Relaxed structures from a DFT study of amorphous Ir35Al65; melt-quenched

They can include metastable forms, forms that only their symmetry keeps from distorting, and reference structures, such as a clean host or a free molecule. Many lattices were held, and may come from another functional. Learned potentials proposed many of the starting structures, and made any amorphous part.

A cell of the glass (91 Al and 49 Ir atoms), relaxed in PBEsol with its volume free:
140
Lattice="12.8293 0 0 0 12.8293 0 0 0 12.8293" pbc="T T T"
Ir 11.374 0.553 0.056
Al 9.792 11.272 0.12
Ir 0.403 9.428 0.418
Ir 12.12 3.65 0.49
Al 1.4 7.127 0.502
Al 2.27 11.097 0.573
Al 5.949 2.537 0.726
Ir 4.136 4.151 1.05
Al 8.25 4.81 1.02
Al 4.089 8.674 1.011
Al 4.5 12.627 0.985
Al 9.048 0.857 1.16
Ir 8.652 8.85 1.204
Al 1.702 3.7 1.282
Al 6.194 10.251 1.338
Al 11.184 8.476 1.364
Al 11.151 5.643 1.593
Al 6.601 7.423 1.614
Al 12.701 11.704 1.643
Ir 2.214 0.442 1.885
Al 12.558 1.535 1.935
Ir 8.257 11.506 2.084
Ir 7.931 2.749 2.343
Al 3.794 6.242 2.259
Al 10.347 3.069 2.459
Ir 3.821 10.726 2.485
Al 6.725 0.508 2.554
Ir 6.358 5.202 2.558
Al 3.858 2.33 2.667
Al 9.107 6.979 2.733
Al 1.588 9.348 2.658
Al 12.681 4.053 3.199
Al 9.886 9.855 3.246
Al 10.335 12.452 3.342
Ir 4.986 8.202 3.416
Al 7.418 9.187 3.493
Ir 2.38 4.386 3.654
Ir 12.261 10.393 3.685
Al 1.446 1.853 3.791
Al 8.462 4.613 3.94
Ir 10.996 5.887 4.032
Al 1.789 11.867 3.997
Al 4.374 12.757 4.023
Ir 11.633 1.864 4.252
Ir 5.766 2.037 4.34
Al 0.713 6.225 4.369
Al 4.856 4.653 4.52
Al 6.87 6.625 4.512
Ir 5.951 10.789 4.541
Al 8.912 2.131 4.617
Al 11.572 8.198 4.722
Al 3.239 7.007 4.762
Al 3.463 9.8 4.8
Ir 8.989 8.029 4.994
Ir 1.222 8.612 5.023
Al 7.272 0.02 5.147
Al 12.28 12.397 5.088
Al 3.461 2.576 5.416
Al 11.009 3.93 5.501
Ir 9.75 0.052 5.822
Al 8.356 10.478 5.792
Al 1.04 3.495 5.918
Al 5.712 8.498 5.886
Ir 1.274 0.921 6.024
Al 6.524 3.446 6.218
Al 11.054 10.501 6.235
Ir 3.443 11.812 6.246
Ir 8.744 4.443 6.389
Ir 3.023 5.145 6.456
Al 10.399 6.377 6.585
Al 1.202 10.621 6.583
Al 5.216 0.951 6.689
Al 11.664 1.569 6.691
Ir 12.725 5.531 6.72
Ir 5.804 5.901 6.654
Al 1.766 7.208 6.962
Al 5.772 10.866 7.027
Al 7.865 7.24 7.276
Al 8.836 2.049 7.355
Ir 9.998 8.681 7.462
Ir 7.491 12.485 7.614
Ir 12.232 12.115 7.745
Ir 2.812 2.532 7.809
Al 12.368 8.089 7.812
Al 3.99 6.914 8.154
Al 2.356 0.035 8.257
Al 4.549 4.215 8.313
Al 11.255 4.217 8.326
Al 3.643 10.13 8.314
Ir 5.869 8.619 8.386
Al 9.825 12.52 8.42
Ir 6.456 2.315 8.473
Al 1.535 4.556 8.528
Al 8.064 9.932 8.469
Al 0.562 1.882 8.612
Al 7.132 4.798 8.567
Ir 4.829 12.475 8.835
Ir 9.341 5.833 8.868
Ir 10.918 1.833 8.99
Ir 1.835 8.58 9.065
Al 10.802 10.305 9.276
Al 0.74 10.704 9.293
Ir 12.699 6.178 9.572
Al 4.082 1.871 9.783
Al 8.846 3.02 9.833
Al 10.41 7.747 9.807
Al 7.146 0.44 10.004
Ir 5.198 5.835 10.156
Al 7.427 7.059 10.157
Al 6.018 10.656 10.165
Ir 0.698 0.035 10.299
Al 2.293 6.593 10.401
Ir 8.681 11.325 10.417
Al 4.422 8.374 10.455
Ir 1.863 2.652 10.767
Al 6.165 3.386 10.754
Al 12.827 8.462 10.806
Al 3.137 12.219 10.817
Al 9.807 0.662 10.976
Al 10.746 5.144 10.978
Al 12.157 2.253 11.085
Ir 8.208 4.891 11.372
Al 3.52 4.378 11.471
Al 0.657 4.731 11.481
Al 2.369 9.226 11.618
Al 8.113 9.353 11.642
Ir 5.22 0.701 11.65
Ir 10.643 9.272 11.722
Al 12.275 11.272 11.77
Ir 7.82 1.955 11.997
Ir 6.155 8.06 12.17
Ir 4.498 10.57 12.215
Ir 11.958 6.755 12.427
Al 9.854 3.094 12.549
Ir 3.6 6.719 12.457
Al 7.203 12.202 12.505
Al 1.098 0.839 12.551
Al 9.344 6.948 12.554
Al 3.397 2.016 12.73
Al 5.929 5.51 12.657

A cell of the glass (91 Al and 49 Ir atoms), relaxed in PBEsol with its volume free:
140
Lattice="12.8586 0 0 0 12.8586 0 0 0 12.8586" pbc="T T T"
Ir 10.748 0.355 0.075
Al 4.089 4.237 0.093
Al 6.896 8.731 0.106
Al 12.628 5.342 0.234
Al 2.842 9.45 0.545
Al 8.15 0.194 0.613
Ir 0.736 7.768 0.586
Ir 9.485 8.765 0.555
Al 12.16 2.512 0.689
Al 12.823 12.112 0.667
Al 1.889 1.231 0.796
Ir 6.615 6.144 1.093
Ir 1.438 3.646 1.157
Ir 10.373 4.735 1.214
Al 11.255 7.154 1.418
Al 4.718 7.725 1.367
Al 2.143 6.031 1.484
Al 3.766 12.41 1.604
Ir 4.047 2.301 1.678
Al 8.29 10.554 1.663
Ir 8.154 2.519 1.893
Al 6.109 3.844 2.007
Al 6.094 1.086 2.148
Al 0.722 9.574 2.393
Al 5.753 10.908 2.362
Al 8.716 7.052 2.478
Ir 6.759 8.635 2.634
Ir 1.444 12.126 2.591
Al 10.197 12.718 2.606
Ir 10.723 2.249 2.695
Ir 4.106 5.247 2.69
Al 12.297 4.342 2.774
Al 10.586 9.27 2.827
Ir 2.775 8.087 2.912
Al 0.12 1.349 3.18
Ir 7.633 12.357 3.21
Al 2.031 4.013 3.523
Al 9.436 4.241 3.518
Al 3.208 10.613 3.45
Al 2.885 1.187 3.596
Al 0.391 7.133 3.633
Al 6.187 6.285 3.682
Ir 10.689 6.543 3.879
Al 12.412 11.396 3.951
Al 8.373 1.671 4.209
Al 4.585 3.111 4.243
Ir 7.038 3.861 4.374
Al 4.888 8.764 4.352
Al 7.613 10.259 4.524
Ir 10.022 11.074 4.522
Al 2.902 6.282 4.8
Ir 12.106 9.05 4.878
Al 5.389 12.322 4.9
Al 11.544 2.932 4.956
Ir 0.207 5.058 5.046
Al 1.743 9.109 5.027
Ir 1.341 2.302 5.181
Al 8.496 6.013 5.194
Al 9.61 8.564 5.334
Al 1.926 12.349 5.433
Ir 7.106 8.03 5.483
Al 10.02 0.326 5.891
Ir 3.733 10.545 5.912
Ir 3.942 1.189 6.035
Al 6.304 1.954 6.011
Ir 7.622 12.57 6.066
Al 12.54 0.881 6.302
Ir 10.436 4.816 6.252
Al 5.982 4.964 6.297
Al 11.594 6.936 6.287
Al 8.409 3.498 6.457
Al 2.038 4.321 6.549
Al 11.872 10.967 6.541
Ir 1.177 7.304 6.689
Al 3.445 8.225 6.905
Al 6.265 10.455 7.02
Al 9.182 10.845 7.012
Ir 3.849 5.826 7.239
Ir 10.676 2.23 7.294
Al 12.475 4.091 7.41
Al 1.984 1.69 7.536
Al 5.832 7.578 7.461
Ir 7.904 5.847 7.644
Al 1.839 10.045 7.637
Al 4.283 3.238 7.707
Ir 10.785 8.972 7.656
Al 8.417 8.256 7.911
Al 3.434 12.209 7.894
Ir 0.779 12.251 7.86
Al 8.562 1.26 8.216
Al 5.773 0.687 8.33
Ir 6.761 3.089 8.326
Ir 4.484 9.696 8.611
Ir 10.779 12.56 8.569
Al 9.676 4.175 8.703
Al 1.854 5.996 8.771
Al 12.47 7.561 8.793
Al 12.586 1.644 8.94
Ir 7.785 11.865 8.882
Al 5.758 5.299 8.967
Ir 1.333 3.608 9.131
Al 12.532 10.44 9.159
Al 4.09 7.341 9.511
Ir 1.778 8.485 9.549
Al 9.807 10.501 9.578
Ir 6.656 7.678 9.805
Al 8.225 5.9 10.063
Al 6.402 10.155 10.107
Al 1.654 12.621 10.165
Ir 10.479 2.013 10.288
Al 2.922 2.081 10.277
Ir 4.192 12.639 10.255
Ir 3.757 4.777 10.439
Al 8.024 2.7 10.525
Al 5.448 2.961 10.506
Al 12.1 3.941 10.555
Al 3.125 10.317 10.608
Ir 11.33 8.972 10.738
Al 9.236 0.008 10.769
Ir 0.441 6.221 10.839
Al 11.916 12.708 10.81
Al 6.586 0.075 10.992
Al 10.936 6.59 11.005
Al 8.775 8.576 10.977
Ir 9.699 4.548 11.274
Ir 0.623 1.766 11.476
Al 1.689 4.178 11.64
Al 5.523 6.26 11.68
Al 2.566 7.272 11.704
Ir 4.722 8.687 11.715
Al 0.709 9.68 11.728
Ir 8.033 10.962 11.854
Al 4.361 1.059 12.368
Al 5.083 11.131 12.416
Ir 6.563 2.047 12.53
Al 10.574 10.732 12.455
Ir 2.234 11.785 12.487
Al 9.648 2.544 12.795
Al 7.641 4.232 12.813
Al 8.881 6.433 12.806

A cell of the glass (91 Al and 49 Ir atoms), relaxed in PBEsol with its volume free:
140
Lattice="12.8531 0 0 0 12.8531 0 0 0 12.8531" pbc="T T T"
Ir 4.123 9.712 0.002
Al 5.437 1.634 0.054
Al 0.932 0.311 0.227
Al 1.523 10.164 0.25
Al 3.456 7.315 0.475
Ir 8.021 11.531 0.546
Al 7.595 7.273 1.019
Ir 3.171 1.157 1.132
Ir 2.101 5.119 1.206
Al 9.811 5.77 1.172
Ir 0.982 7.86 1.248
Al 8.536 0.942 1.255
Al 8.045 3.678 1.329
Al 11.322 1.253 1.411
Al 11.933 11.244 1.366
Ir 0.608 2.524 1.476
Al 5.981 10.261 1.62
Al 3.467 11.596 1.564
Al 11.489 7.902 1.694
Al 9.374 9.834 1.753
Ir 5.617 2.996 2.031
Ir 10.757 3.643 2.014
Al 4.537 5.436 1.981
Ir 5.704 12.817 1.969
Al 12.653 5.229 2.057
Ir 5.452 7.818 2.202
Al 3.085 3.245 2.368
Ir 1.292 10.804 2.642
Ir 10.089 12.358 2.707
Ir 9.319 7.562 2.869
Al 1.466 0.532 2.973
Al 3.246 9.015 2.975
Al 7.692 11.703 3.05
Al 1.973 6.556 3.152
Al 7.347 6.076 3.438
Ir 11.335 9.695 3.396
Al 9.672 1.819 3.543
Al 4.204 1.175 3.553
Al 6.923 1.467 3.635
Al 7.232 8.908 3.665
Al 12.345 2.616 3.845
Ir 1.4 4.204 3.804
Al 10.213 5.24 3.782
Ir 8.088 3.687 3.866
Al 12.295 11.889 4.066
Al 5.452 3.864 4.201
Al 0.73 8.907 4.183
Al 5.257 11.761 4.262
Al 4.959 6.94 4.477
Al 2.632 11.103 4.741
Al 11.145 7.604 4.773
Ir 4.973 9.411 5.006
Al 9.937 11.077 4.972
Ir 8.296 0.056 5.12
Al 2.449 2.294 5.246
Ir 2.598 7.594 5.208
Ir 11.07 0.971 5.326
Al 3.227 5.059 5.42
Al 0.72 5.881 5.549
Ir 8.989 8.771 5.479
Ir 0.997 0.063 5.617
Al 9.939 3.336 5.712
Ir 6.527 5.394 5.754
Al 7.205 10.576 5.809
Ir 3.774 0.223 5.88
Al 8.888 6.291 5.922
Ir 11.236 5.48 6.139
Ir 0.354 3.148 6.222
Ir 12.073 9.827 6.199
Al 7.299 2.997 6.287
Al 6.158 0.468 6.363
Ir 4.659 3.147 6.355
Al 6.796 7.846 6.479
Al 4.263 10.829 6.992
Al 4.21 8.118 7.086
Al 1.199 8.501 7.113
Al 11.838 12.263 7.079
Al 9.423 0.875 7.211
Al 11.323 7.793 7.469
Al 9.703 10.059 7.505
Al 2.507 3.629 7.632
Al 1.363 11.167 7.576
Al 11.468 2.374 7.663
Al 4.816 5.393 7.729
Al 1.143 1.222 7.804
Ir 2.379 6.264 7.805
Ir 7.789 11.917 7.796
Al 0.115 4.927 7.958
Ir 9.071 3.238 8.123
Al 4.39 1.587 8.22
Al 7.589 5.511 8.159
Ir 8.923 7.644 8.251
Al 10.376 5.408 8.614
Ir 6.242 3.542 8.737
Al 7.422 1.327 8.826
Ir 2.989 9.365 8.819
Al 7.411 9.613 8.804
Ir 5.901 7.578 8.938
Ir 11.685 10.607 8.947
Ir 3.225 12.312 8.923
Al 5.659 11.897 9.073
Ir 11.756 0.64 9.376
Al 9.68 12.001 9.484
Al 0.644 7.074 9.59
Ir 2.502 2.069 9.812
Al 2.092 4.69 10.005
Al 3.623 7.042 9.972
Al 10.292 8.749 10.016
Al 0.776 9.842 10.014
Al 10.524 2.9 10.143
Al 0.244 2.612 10.196
Al 1.073 12.689 10.197
Ir 12.308 4.92 10.375
Al 5.92 5.512 10.41
Al 4.511 3.324 10.5
Ir 5.631 1.051 10.572
Al 7.987 3.563 10.562
Al 8.028 7.222 10.553
Al 5.374 9.378 10.608
Ir 7.505 11.354 10.605
Al 3.126 10.75 10.905
Al 10.393 5.936 11.374
Ir 1.912 8.283 11.432
Al 3.366 0.561 11.563
Al 7.95 0.762 11.598
Al 10.845 0.589 11.653
Ir 3.734 5.294 11.822
Ir 12.409 11.43 11.755
Al 9.949 10.711 11.98
Al 0.875 6.07 12.142
Ir 5.896 7.449 12.096
Ir 8.079 5.378 12.247
Al 12.234 8.817 12.166
Al 7.572 9.397 12.159
Al 5.657 11.8 12.291
Al 2.327 3.098 12.42
Ir 9.537 2.54 12.454
Ir 9.786 8.067 12.51
Al 11.93 3.653 12.581
Al 5.866 4.432 12.828
